Relaxed structures: P42/mnm RuO2(110) on P63/mmc La(0001)

4 cells of RuO2(110) on 7 of La(0001), with [001] along [1-100]; the film is strained by +4.4% and +3.9% in the plane and −1.7% along its normal. The learned potential PET-MAD placed the film on the substrate, for up to three pairs of terminations. DFT then relaxed up to 6 Å on each side of the interface, with the rest of the substrate held and the rest of the film rigid, and the same atoms of each slab alone.

The interface (28 La, 64 O and 32 Ru atoms), relaxed in r2SCAN+rVV10:
124
Lattice="0 6.4957 0 -13.1259 -3.2478 0 0 0 35.84" pbc="T T F"
La -13.122 -1.089 6.958
La -9.372 -1.089 6.958
La -5.621 -1.089 6.958
La -11.247 2.159 6.958
La -7.496 2.159 6.958
La -3.746 2.159 6.958
La -1.871 5.407 6.958
La -11.239 -0.012 9.727
La -7.489 -0.012 9.727
La -3.738 -0.012 9.727
La -13.114 3.236 9.727
La -9.364 3.236 9.727
La -5.613 3.236 9.727
La -1.863 3.236 9.727
La -3.944 1.714 12.67
La -7.714 1.764 12.678
La -1.873 4.978 12.721
La -9.504 -1.491 12.752
La -11.501 1.762 12.755
La -0.416 1.754 12.754
La -5.977 5.003 12.862
La -3.163 4.191 16.156
La -12.052 -2.29 16.272
La -5.768 0.966 16.304
La -12.714 0.949 16.379
La -9.21 0.935 16.351
La -2.307 0.932 16.353
La -8.244 4.165 16.469
O -10.73 -0.655 17.283
O -4.193 -0.607 17.277
O -4.192 2.52 17.286
O -10.714 2.578 17.273
O -12.785 -2.286 18.535
Ru -0.949 2.592 18.48
O -6.246 4.207 18.462
O -2.231 4.209 18.454
Ru -0.945 5.834 18.479
Ru -7.452 -0.666 18.563
O -12.808 0.965 18.605
O -8.725 0.957 18.61
O -6.209 0.959 18.569
O -2.187 0.965 18.6
Ru -7.453 2.578 18.561
Ru -10.755 -2.288 18.717
Ru -10.77 0.961 18.713
Ru -4.2 0.958 18.711
O -8.751 4.207 18.663
Ru -4.279 4.207 18.676
O -10.798 -0.666 19.831
O -4.252 -0.681 19.819
O -10.796 2.587 19.83
O -4.251 2.599 19.82
O -0.977 2.582 20.525
O -0.979 5.831 20.526
O -7.55 -0.653 20.565
O -7.548 2.572 20.569
O -12.099 -2.288 21.718
O -9.562 -2.289 21.738
Ru -10.83 -0.664 21.738
Ru -4.264 -0.67 21.732
O -12.096 0.962 21.716
O -9.56 0.958 21.738
Ru -7.546 0.959 21.71
O -5.532 0.96 21.717
O -2.996 0.958 21.715
Ru -0.992 0.959 21.683
Ru -10.829 2.583 21.738
Ru -4.265 2.589 21.732
Ru -7.565 4.207 21.703
O -5.537 4.21 21.712
O -2.996 4.205 21.721
Ru -0.97 4.207 21.681
O -7.548 -0.665 22.905
O -7.548 2.583 22.905
O -0.985 2.583 22.905
O -0.985 5.83 22.905
O -10.833 -0.664 23.636
O -4.27 -0.664 23.636
O -10.833 2.584 23.636
O -4.27 2.584 23.636
O -12.859 -2.289 24.827
Ru -10.834 -2.289 24.817
Ru -7.553 -0.666 24.835
O -12.859 0.959 24.827
Ru -10.834 0.959 24.817
O -8.81 0.958 24.82
O -6.296 0.959 24.827
Ru -4.271 0.959 24.817
O -2.248 0.958 24.82
Ru -7.553 2.582 24.835
Ru -0.99 2.582 24.835
O -8.81 4.206 24.82
O -6.296 4.206 24.827
Ru -4.271 4.207 24.817
O -2.248 4.206 24.82
Ru -0.99 5.829 24.835
O -10.834 -0.666 25.993
O -4.271 -0.666 25.993
O -10.834 2.582 25.993
O -4.271 2.582 25.993
O -7.555 -0.668 26.753
O -7.555 2.58 26.753
O -0.992 2.58 26.753
O -0.992 5.828 26.753
Ru -10.839 -0.672 27.85
Ru -4.276 -0.671 27.85
Ru -10.839 2.576 27.85
Ru -4.276 2.576 27.85
O -12.066 -2.295 27.993
O -9.612 -2.293 27.996
O -12.066 0.953 27.993
O -9.612 0.955 27.996
Ru -7.556 0.956 28.02
O -5.503 0.953 27.993
O -3.049 0.955 27.996
Ru -0.994 0.956 28.02
Ru -7.556 4.204 28.02
O -5.503 4.2 27.993
O -3.049 4.202 27.996
Ru -0.994 4.204 28.02
O -7.556 -0.669 29.049
O -7.556 2.579 29.049
O -0.993 2.579 29.049
O -0.993 5.827 29.049

The strained slab of P42/mnm RuO2(110) alone (64 O and 32 Ru atoms), relaxed in r2SCAN+rVV10:
96
Lattice="0 6.4957 0 -13.1259 -3.2478 0 0 0 25.6" pbc="T T F"
O -10.751 -0.694 7.042
O -4.188 -0.694 7.042
O -10.751 2.554 7.042
O -4.188 2.554 7.042
O -12.8 -2.317 8.108
Ru -10.75 -2.317 8.062
O -12.8 0.931 8.108
Ru -10.75 0.931 8.062
O -8.701 0.928 8.108
O -6.237 0.931 8.108
Ru -4.187 0.931 8.062
O -2.138 0.928 8.108
O -8.701 4.176 8.108
O -6.237 4.178 8.108
Ru -4.187 4.178 8.062
O -2.138 4.176 8.108
Ru -7.469 -0.694 8.24
Ru -7.469 2.554 8.24
Ru -0.906 2.554 8.24
Ru -0.906 5.801 8.24
O -10.75 -0.693 9.338
O -4.187 -0.693 9.338
O -10.75 2.555 9.338
O -4.187 2.555 9.338
O -7.468 -0.693 10.084
O -7.468 2.555 10.084
O -0.904 2.555 10.084
O -0.904 5.803 10.084
O -12.009 -2.315 11.239
O -9.488 -2.316 11.24
Ru -10.748 -0.691 11.238
Ru -4.185 -0.691 11.238
O -12.009 0.933 11.239
O -9.488 0.932 11.24
O -5.446 0.933 11.239
O -2.925 0.932 11.24
Ru -10.748 2.557 11.238
Ru -4.185 2.557 11.238
O -5.446 4.181 11.239
O -2.925 4.18 11.24
Ru -7.466 0.931 11.254
Ru -0.903 0.931 11.254
Ru -7.466 4.179 11.254
Ru -0.903 4.179 11.254
O -7.465 -0.692 12.434
O -7.465 2.556 12.434
O -0.902 2.556 12.434
O -0.902 5.803 12.434
O -10.75 -0.691 13.165
O -4.187 -0.691 13.165
O -10.75 2.557 13.165
O -4.187 2.557 13.165
Ru -10.752 -2.316 14.346
Ru -10.752 0.932 14.346
O -8.728 0.931 14.35
Ru -4.189 0.932 14.346
O -2.165 0.931 14.35
O -8.728 4.179 14.35
Ru -4.189 4.18 14.346
O -2.165 4.179 14.35
O -12.777 -2.316 14.356
Ru -7.471 -0.693 14.365
O -12.777 0.932 14.356
O -6.214 0.931 14.356
Ru -7.471 2.555 14.365
Ru -0.908 2.555 14.365
O -6.214 4.179 14.356
Ru -0.908 5.802 14.365
O -10.751 -0.693 15.523
O -4.188 -0.693 15.523
O -10.751 2.555 15.523
O -4.188 2.555 15.523
O -7.472 -0.695 16.282
O -7.472 2.553 16.282
O -0.909 2.553 16.282
O -0.909 5.801 16.282
Ru -10.756 -0.699 17.379
Ru -4.193 -0.699 17.379
Ru -10.756 2.549 17.379
Ru -4.193 2.549 17.379
O -11.983 -2.322 17.523
O -9.529 -2.32 17.525
O -11.983 0.926 17.523
O -9.529 0.928 17.525
Ru -7.474 0.929 17.549
O -5.42 0.926 17.523
O -2.966 0.928 17.525
Ru -0.911 0.929 17.549
Ru -7.474 4.177 17.549
O -5.42 4.173 17.523
O -2.966 4.176 17.525
Ru -0.911 4.177 17.549
O -7.473 -0.696 18.578
O -7.473 2.552 18.578
O -0.911 2.552 18.578
O -0.911 5.8 18.578
